Relaxed structures: Al0.625Ga0.375N/Al0.875Ga0.125N on GaN(0001)

Each layer is strained to the substrate's lattice, and an alloy is one quasirandom cell.

A superlattice of the two layers (Al38Ga10N48), relaxed in r2SCAN:
96
Lattice="6.364 0 0 -3.182 5.5114 0 0 0 29.8558" pbc="T T T"
N 4.773 0.921 0.645
N 1.591 0.92 0.651
N -0.001 3.672 0.66
N 3.183 3.672 0.66
Al -0.001 1.831 1.214
Al 3.183 1.831 1.214
Al -1.591 4.598 1.211
Al 1.591 4.599 1.208
N 0 1.794 3.121
N 3.182 1.794 3.121
N -1.591 4.638 3.107
N 1.591 4.638 3.106
Al 1.591 0.924 3.712
Al 4.773 0.924 3.712
Ga 0 3.673 3.702
Ga 3.182 3.673 3.702
N 1.591 0.959 5.631
N 4.773 0.959 5.631
N 0 3.638 5.661
N 3.182 3.638 5.661
Al 0 1.833 6.225
Al 3.182 1.833 6.225
Ga -1.591 4.598 6.247
Ga 1.591 4.598 6.247
N 0 1.877 8.133
N 3.182 1.877 8.133
N -1.591 4.556 8.222
N 1.591 4.556 8.222
Ga 1.591 0.929 8.767
Ga 4.773 0.929 8.766
Al 0 3.667 8.772
Al 3.182 3.667 8.772
N 1.591 0.925 10.733
N 4.773 0.924 10.733
N 0 3.665 10.685
N 3.182 3.665 10.685
Al -1.591 4.589 11.247
Al 1.591 4.589 11.246
Al 0 1.838 11.277
Al 3.182 1.838 11.277
N -1.591 4.63 13.147
N 1.591 4.631 13.147
N -0.001 1.797 13.18
N 3.183 1.797 13.18
Al 1.591 0.917 13.757
Al 4.773 0.917 13.758
Ga 0 3.675 13.763
Ga 3.182 3.675 13.763
N 1.591 0.916 15.667
N 4.773 0.915 15.672
N 0 3.675 15.728
N 3.182 3.675 15.728
Al 0.001 1.828 16.245
Al 3.181 1.828 16.245
Al -1.591 4.6 16.257
Al 1.591 4.599 16.262
N 0.002 1.831 18.148
N 3.18 1.831 18.148
N -1.591 4.598 18.152
N 1.591 4.596 18.163
Al 1.591 0.917 18.717
Al 4.773 0.922 18.713
Al -0.004 3.671 18.704
Al 3.186 3.671 18.704
N 1.591 0.916 20.624
N 4.773 0.96 20.613
N -0.038 3.653 20.602
N 3.22 3.653 20.602
Al 0.004 1.838 21.184
Al 3.178 1.838 21.184
Al -1.591 4.593 21.189
Ga 1.591 4.588 21.184
N 0.036 1.859 23.087
N 3.146 1.859 23.087
N -1.591 4.592 23.105
N 1.591 4.552 23.144
Al 1.591 0.918 23.67
Ga 4.773 0.926 23.684
Al -0.006 3.672 23.681
Al 3.188 3.672 23.681
N 1.591 0.918 25.579
N 4.773 0.921 25.645
N -0.003 3.672 25.586
N 3.185 3.672 25.586
Al -1.591 4.593 26.15
Al 0.006 1.84 26.157
Al 3.176 1.84 26.157
Al 1.591 4.585 26.153
N 0.004 1.839 28.054
N 3.178 1.839 28.054
N -1.591 4.593 28.052
N 1.591 4.588 28.055
Al 1.591 0.919 28.612
Al 4.773 0.919 28.602
Al 0 3.673 28.616
Al 3.182 3.673 28.616

A superlattice of the two layers (Al35Ga13N48), relaxed in r2SCAN:
96
Lattice="6.364 0 0 -3.182 5.5114 0 0 0 29.8558" pbc="T T T"
N -0.001 1.792 0.629
N 3.183 1.792 0.629
N -1.591 4.637 0.616
N 1.591 4.636 0.671
Al 1.591 0.922 1.221
Al 4.773 0.929 1.232
Ga -0.006 3.668 1.22
Ga 3.188 3.668 1.22
N 1.591 0.959 3.137
N 4.773 0.962 3.144
N -0.003 3.636 3.172
N 3.185 3.636 3.172
Al 0.001 1.833 3.734
Al 3.181 1.833 3.734
Ga -1.591 4.598 3.756
Ga 1.591 4.598 3.75
N 0.001 1.876 5.634
N 3.181 1.876 5.634
N -1.591 4.555 5.723
N 1.591 4.554 5.719
Ga 1.591 0.927 6.263
Ga 4.773 0.927 6.26
Al 0 3.667 6.27
Al 3.182 3.667 6.27
N 1.591 0.924 8.222
N 4.773 0.924 8.22
N 0 3.667 8.178
N 3.182 3.667 8.178
Al -1.591 4.59 8.739
Al 1.591 4.591 8.739
Al 0 1.837 8.761
Al 3.182 1.837 8.761
N -1.591 4.634 10.637
N 1.591 4.634 10.637
N -0.001 1.796 10.657
N 3.182 1.796 10.657
Al 1.591 0.924 11.239
Al 4.773 0.923 11.241
Ga 0 3.672 11.238
Ga 3.182 3.672 11.238
N 1.591 0.963 13.15
N 4.773 0.962 13.154
N 0 3.635 13.193
N 3.182 3.635 13.193
Al 0.001 1.829 13.754
Al 3.181 1.829 13.754
Ga -1.591 4.604 13.765
Ga 1.591 4.603 13.77
N 0.002 1.831 15.664
N 3.18 1.831 15.664
N -1.591 4.597 15.723
N 1.591 4.595 15.733
Al 1.591 0.923 16.249
Al 4.773 0.927 16.245
Al -0.004 3.665 16.246
Al 3.186 3.665 16.246
N 4.773 0.963 18.142
N -0.038 3.65 18.137
N 3.22 3.65 18.137
N 1.591 0.92 18.153
Al 0.003 1.838 18.716
Al 3.179 1.838 18.716
Al -1.591 4.593 18.715
Ga 1.591 4.589 18.712
N 0.036 1.858 20.612
N 3.146 1.858 20.612
N -1.591 4.593 20.625
N 1.591 4.553 20.666
Al 1.591 0.917 21.19
Ga 4.773 0.925 21.207
Al -0.007 3.672 21.2
Al 3.189 3.672 21.2
N 1.591 0.918 23.091
N -0.003 3.673 23.1
N 3.185 3.673 23.1
N 4.773 0.92 23.161
Al 0.008 1.84 23.667
Al 3.174 1.84 23.667
Al -1.591 4.594 23.659
Al 1.591 4.585 23.668
N 0.007 1.838 25.557
N 3.175 1.838 25.557
N -1.591 4.595 25.555
N 1.591 4.588 25.565
Al 1.591 0.919 26.118
Al 4.773 0.923 26.101
Al -0.003 3.671 26.115
Al 3.185 3.671 26.115
N 1.591 0.92 28.016
N 4.773 0.963 27.993
N -0.036 3.651 28.009
N 3.218 3.651 28.009
Al 0 1.831 28.58
Al 3.182 1.831 28.58
Al -1.591 4.598 28.576
Ga 1.591 4.599 28.576
